Relaxed structures: Fd-3m YIr2(111) on P63/mmc Mg(0001)

1 cell of YIr2(111) on 3 of Mg(0001), with [1-10] along [1-100]; the film is strained by +2.4% and +2.4% in the plane and −1.7% along its normal. The learned potential PET-MAD placed the film on the substrate, for up to three pairs of terminations. DFT then relaxed up to 6 Å on each side of the interface, with the rest of the substrate held and the rest of the film rigid, and the same atoms of each slab alone.

The interface (12 Ir, 15 Mg and 6 Y atoms), relaxed in r2SCAN+rVV10:
33
Lattice="0 5.4417 0 -4.7126 -2.7208 0 0 0 38.4" pbc="T T F"
Mg -3.142 -1.814 6.881
Mg -1.571 0.907 6.881
Mg 0 3.628 6.881
Mg -4.711 -0.908 9.498
Mg -3.14 1.813 9.498
Mg -1.57 4.534 9.498
Mg -3.142 -1.814 12.095
Mg -1.571 0.907 12.095
Mg 0 3.628 12.095
Mg -3.147 1.813 14.602
Mg -1.593 -0.878 14.715
Mg -0.04 1.827 14.747
Mg -3.102 3.48 17.23
Mg -4.583 1.036 17.277
Mg -2.234 -0.183 19.362
Ir -3.852 2.367 19.486
Y -0.711 2.451 20.102
Ir -3.077 -1.666 21.632
Ir -0.697 -0.316 21.668
Ir -3.102 1.064 21.688
Y -0.718 2.41 23.303
Ir -2.282 -0.311 23.784
Y -3.854 2.411 24.289
Ir -3.848 -0.31 25.922
Ir -1.488 1.05 25.921
Ir -1.491 3.775 25.924
Y -3.845 2.411 27.508
Ir -0.705 2.41 28.092
Y -2.275 -0.311 28.432
Ir -4.607 -1.711 30.159
Ir -4.599 1.085 30.16
Ir -2.321 2.407 30.161
Y -2.257 -0.314 31.54

The strained slab of Fd-3m YIr2(111) alone (12 Ir and 6 Y atoms), relaxed in r2SCAN+rVV10:
18
Lattice="0 5.4417 0 -4.7126 -2.7208 0 0 0 25.6" pbc="T T F"
Ir -3.908 2.378 6.84
Y -0.717 2.458 7.262
Ir -3.1 -1.667 8.905
Ir -0.755 -0.268 8.872
Ir -3.061 1.064 8.871
Y -0.738 2.426 10.502
Ir -2.32 -0.313 11.008
Y -3.884 2.417 11.483
Ir -3.882 -0.297 13.145
Ir -1.522 1.063 13.143
Ir -1.525 3.788 13.146
Y -3.879 2.424 14.731
Ir -0.739 2.423 15.315
Y -2.309 -0.299 15.655
Ir -4.641 -1.699 17.382
Ir -4.633 1.098 17.382
Ir -2.355 2.42 17.384
Y -2.292 -0.301 18.762

The interface (12 Ir, 15 Mg and 6 Y atoms), relaxed in r2SCAN+rVV10:
33
Lattice="0 5.4417 0 -4.7126 -2.7208 0 0 0 38.4" pbc="T T F"
Mg -3.142 -1.814 7.621
Mg -1.571 0.907 7.621
Mg 0 3.628 7.621
Mg -4.711 -0.908 10.238
Mg -3.14 1.813 10.238
Mg -1.57 4.534 10.238
Mg -3.142 -1.814 12.835
Mg -1.571 0.907 12.835
Mg 0 3.628 12.835
Mg -3.148 1.814 15.281
Mg -0.002 1.818 15.314
Mg -1.573 -0.906 16.007
Mg -3.94 0.469 17.945
Mg -1.589 1.789 17.949
Mg -3.909 3.167 17.947
Y -1.575 4.524 19.945
Ir -3.146 1.812 20.167
Y -0.007 1.801 20.992
Ir -2.38 0.466 22.402
Ir -4.687 1.804 22.407
Ir -2.368 3.153 22.397
Y -0.001 1.815 24.169
Ir -1.569 -0.9 24.496
Y -3.144 1.813 25.073
Ir -3.109 -0.913 26.709
Ir -0.794 0.425 26.701
Ir -0.803 3.196 26.707
Y -3.139 1.809 28.33
Ir -0.002 1.812 28.755
Y -1.57 4.524 29.654
Ir -3.901 0.479 30.814
Ir -1.591 1.795 30.821
Ir -3.918 3.14 30.821

The strained slab of Fd-3m YIr2(111) alone (12 Ir and 6 Y atoms), relaxed in r2SCAN+rVV10:
18
Lattice="0 5.4417 0 -4.7126 -2.7208 0 0 0 24" pbc="T T F"
Y -1.579 -0.907 6.501
Ir -3.151 1.812 6.897
Y -0.012 1.808 7.628
Ir -2.386 0.472 9.066
Ir -4.695 1.806 9.066
Ir -2.376 3.155 9.056
Y -0.011 1.813 10.81
Ir -1.583 -0.908 11.146
Y -3.153 1.812 11.727
Ir -3.118 -0.914 13.363
Ir -0.803 0.424 13.356
Ir -0.812 3.196 13.361
Y -3.148 1.808 14.985
Ir -0.011 1.812 15.409
Y -1.579 4.523 16.308
Ir -3.91 0.478 17.468
Ir -1.6 1.794 17.476
Ir -3.927 3.14 17.476

The interface (12 Ir, 15 Mg and 6 Y atoms), relaxed in r2SCAN+rVV10:
33
Lattice="0 5.4417 0 -4.7126 -2.7208 0 0 0 38.4" pbc="T T F"
Mg -3.142 -1.814 6.789
Mg -1.571 0.907 6.789
Mg 0 3.628 6.789
Mg -4.711 -0.908 9.405
Mg -3.14 1.813 9.405
Mg -1.57 4.534 9.405
Mg -3.142 -1.814 12.002
Mg -1.571 0.907 12.002
Mg 0 3.628 12.002
Mg -0.054 1.821 14.513
Mg -1.532 4.544 14.481
Mg -3.144 1.79 15.019
Mg -3.107 -0.985 16.922
Mg -1.55 1.666 18.648
Mg -4.685 1.673 18.777
Y -3.12 -1.058 19.9
Ir -0.776 0.328 21.146
Ir -3.092 1.667 21.146
Ir -0.769 3.014 21.131
Y -3.111 -1.04 22.892
Ir -4.687 1.671 23.22
Y -1.545 1.667 23.801
Ir -3.902 0.308 25.385
Ir -3.899 3.025 25.381
Ir -1.546 4.386 25.384
Y -1.544 1.663 27.049
Ir -3.119 -1.057 27.514
Y -4.686 1.663 28.021
Ir -4.672 -1.069 29.668
Ir -2.338 0.288 29.679
Ir -2.331 3.041 29.674
Y -4.678 1.657 31.242
Ir -1.544 1.66 31.688

The strained slab of Fd-3m YIr2(111) alone (12 Ir and 6 Y atoms), relaxed in r2SCAN+rVV10:
18
Lattice="0 5.4417 0 -4.7126 -2.7208 0 0 0 25.6" pbc="T T F"
Y -3.128 -1.052 6.861
Ir -0.787 0.337 8.227
Ir -3.096 1.671 8.229
Ir -0.787 3.007 8.231
Y -3.126 -1.042 9.928
Ir -4.7 1.674 10.294
Y -1.558 1.671 10.87
Ir -3.911 0.321 12.457
Ir -3.908 3.037 12.454
Ir -1.556 4.398 12.456
Y -1.554 1.676 14.121
Ir -3.128 -1.045 14.586
Y -4.696 1.675 15.093
Ir -4.682 -1.057 16.74
Ir -2.34 3.053 16.746
Ir -2.348 0.3 16.751
Y -4.688 1.669 18.314
Ir -1.553 1.672 18.76
